Relaxed structures: Fm-3m LiCl(100) on Ibam SiS2(010)

5 cells of LiCl(100) on 2 of SiS2(010), with [031] along [101]; the film is strained by −1.8% and −2.8% in the plane and +1.8% along its normal. The learned potential PET-MAD placed the film on the substrate, for up to three pairs of terminations. DFT then relaxed up to 6 Å on each side of the interface, with the rest of the substrate held and the rest of the film rigid, and the same atoms of each slab alone.

The interface (40 Cl, 40 Li, 32 S and 16 Si atoms), relaxed in r2SCAN+rVV10:
128
Lattice="5.5245 5.5796 0 -5.5245 5.5796 0 0 0 51.2" pbc="T T F"
S -0.003 3.941 6.589
S -2.764 7.226 6.585
S 2.76 7.226 6.585
S -0.003 9.521 6.589
Si -1.384 2.793 7.739
Si 1.379 2.792 7.739
Si -1.384 8.373 7.739
Si 1.379 8.372 7.739
S -0.002 1.631 8.875
S -2.765 3.947 8.881
S 2.759 3.947 8.881
S -0.002 7.21 8.875
S 0 4.412 11.449
S -2.762 6.747 11.449
S 2.762 6.747 11.449
S 0 9.992 11.449
Si -4.143 5.58 12.577
Si -1.381 5.58 12.577
Si 1.381 5.58 12.577
Si 4.143 5.58 12.577
S 0 1.167 13.706
S -2.762 4.412 13.706
S 2.762 4.412 13.706
S 0 6.747 13.706
S 0 3.957 16.196
S -2.762 7.202 16.196
S 2.762 7.202 16.196
S 0 9.537 16.196
Si -1.381 2.79 17.324
Si 1.381 2.79 17.324
Si -1.381 8.369 17.324
Si 1.381 8.369 17.324
S 0 1.623 18.453
S -2.762 3.957 18.453
S 2.762 3.957 18.453
S 0 7.202 18.453
S 0.048 4.406 21.037
S -2.71 6.736 20.954
S 2.713 6.759 21.032
S -0.046 10.005 20.951
Si -4.142 5.581 22.035
Si -1.383 5.542 22.129
Si 4.147 5.62 22.119
Si 1.382 5.584 22.215
S 0.049 1.224 23.156
S -2.812 4.354 23.158
S 2.817 4.491 23.356
S -0.051 6.676 23.361
Cl 0.834 3.962 26.428
Cl 1.974 7.347 26.417
Cl -2.463 5.116 26.547
Cl -1.355 8.445 26.455
Cl -0.252 0.622 26.557
Li 3.053 5.1 26.584
Li -0.245 6.22 26.582
Li -1.362 2.871 26.678
Li -3.575 7.331 26.687
Li 0.856 9.573 26.679
Li -0.261 0.629 29.041
Li 0.848 3.992 29.013
Li -2.456 5.112 29.037
Li 1.959 7.326 29.016
Li -1.357 8.45 29.014
Cl -1.359 2.867 29.112
Cl 3.05 5.095 29.081
Cl -0.242 6.219 29.08
Cl -3.568 7.342 29.116
Cl 0.853 9.551 29.113
Cl -0.254 0.636 31.659
Li -1.359 2.868 31.659
Cl 0.851 3.984 31.659
Cl -2.463 5.1 31.659
Li 3.061 5.1 31.659
Li -0.253 6.216 31.659
Li -3.568 7.332 31.659
Cl 1.956 7.332 31.659
Cl -1.359 8.447 31.659
Li 0.851 9.563 31.659
Li -0.254 0.636 34.246
Cl -1.359 2.868 34.246
Li 0.851 3.984 34.246
Li -2.463 5.1 34.246
Cl 3.061 5.1 34.246
Cl -0.253 6.216 34.246
Cl -3.568 7.332 34.246
Li 1.956 7.332 34.246
Li -1.359 8.447 34.246
Cl 0.851 9.563 34.246
Cl -0.254 0.636 36.833
Li -1.359 2.868 36.833
Cl 0.851 3.984 36.833
Cl -2.463 5.1 36.833
Li 3.061 5.1 36.833
Li -0.253 6.216 36.833
Li -3.568 7.332 36.833
Cl 1.956 7.332 36.833
Cl -1.359 8.447 36.833
Li 0.851 9.563 36.833
Li -0.254 0.636 39.421
Cl -1.359 2.868 39.421
Li 0.851 3.984 39.421
Li -2.463 5.1 39.421
Cl 3.061 5.1 39.421
Cl -0.253 6.216 39.421
Cl -3.568 7.332 39.421
Li 1.956 7.332 39.421
Li -1.359 8.447 39.421
Cl 0.851 9.563 39.421
Cl -0.253 0.635 41.978
Li -1.353 2.873 42.046
Cl 0.852 3.983 41.978
Cl -2.463 5.099 41.978
Li 3.067 5.105 42.046
Li -0.248 6.221 42.046
Li -3.562 7.337 42.046
Cl 1.956 7.331 41.978
Cl -1.358 8.447 41.978
Li 0.857 9.569 42.046
Li -0.252 0.64 44.43
Li 0.854 3.988 44.43
Li -2.461 5.103 44.43
Li 1.958 7.335 44.43
Li -1.356 8.451 44.43
Cl -1.356 2.867 44.615
Cl 3.063 5.099 44.615
Cl -0.252 6.215 44.615
Cl -3.566 7.331 44.615
Cl 0.853 9.563 44.615

The strained slab of Fm-3m LiCl(100) alone (40 Cl and 40 Li atoms), relaxed in r2SCAN+rVV10:
80
Lattice="5.5245 5.5796 0 -5.5245 5.5796 0 0 0 32" pbc="T T F"
Cl -0.254 0.635 6.925
Cl 0.853 3.98 6.922
Cl -2.463 5.099 6.919
Cl 1.958 7.329 6.924
Cl -1.356 8.447 6.922
Li -1.357 2.876 7.121
Li 3.067 5.099 7.118
Li -0.254 6.22 7.116
Li -3.569 7.33 7.119
Li 0.857 9.566 7.12
Li -0.258 0.64 9.479
Li 0.856 3.987 9.472
Li -2.462 5.099 9.486
Li 1.951 7.337 9.466
Li -1.358 8.448 9.478
Cl -1.359 2.869 9.563
Cl 3.063 5.099 9.565
Cl -0.252 6.215 9.562
Cl -3.567 7.33 9.563
Cl 0.852 9.562 9.562
Cl -0.254 0.636 12.125
Li -1.359 2.868 12.125
Cl 0.851 3.984 12.125
Cl -2.463 5.1 12.125
Li 3.061 5.1 12.125
Li -0.253 6.216 12.125
Li -3.568 7.332 12.125
Cl 1.956 7.332 12.125
Cl -1.359 8.447 12.125
Li 0.851 9.563 12.125
Li -0.254 0.636 14.712
Cl -1.359 2.868 14.712
Li 0.851 3.984 14.712
Li -2.463 5.1 14.712
Cl 3.061 5.1 14.712
Cl -0.253 6.216 14.712
Cl -3.568 7.332 14.712
Li 1.956 7.332 14.712
Li -1.359 8.447 14.712
Cl 0.851 9.563 14.712
Cl -0.254 0.636 17.299
Li -1.359 2.868 17.299
Cl 0.851 3.984 17.299
Cl -2.463 5.1 17.299
Li 3.061 5.1 17.299
Li -0.253 6.216 17.299
Li -3.568 7.332 17.299
Cl 1.956 7.332 17.299
Cl -1.359 8.447 17.299
Li 0.851 9.563 17.299
Li -0.254 0.636 19.887
Cl -1.359 2.868 19.887
Li 0.851 3.984 19.887
Li -2.463 5.1 19.887
Cl 3.061 5.1 19.887
Cl -0.253 6.216 19.887
Cl -3.568 7.332 19.887
Li 1.956 7.332 19.887
Li -1.359 8.447 19.887
Cl 0.851 9.563 19.887
Cl -0.253 0.635 22.444
Cl 0.852 3.983 22.444
Cl -2.463 5.099 22.444
Cl 1.956 7.331 22.444
Cl -1.358 8.447 22.444
Li -1.353 2.873 22.512
Li 3.067 5.105 22.512
Li -0.248 6.221 22.512
Li -3.562 7.337 22.512
Li 0.857 9.569 22.512
Li -0.252 0.64 24.896
Li 0.854 3.988 24.896
Li -2.461 5.103 24.896
Li 1.958 7.335 24.896
Li -1.356 8.451 24.896
Cl -1.356 2.867 25.081
Cl 3.063 5.099 25.081
Cl -0.252 6.215 25.081
Cl -3.566 7.331 25.081
Cl 0.853 9.563 25.081
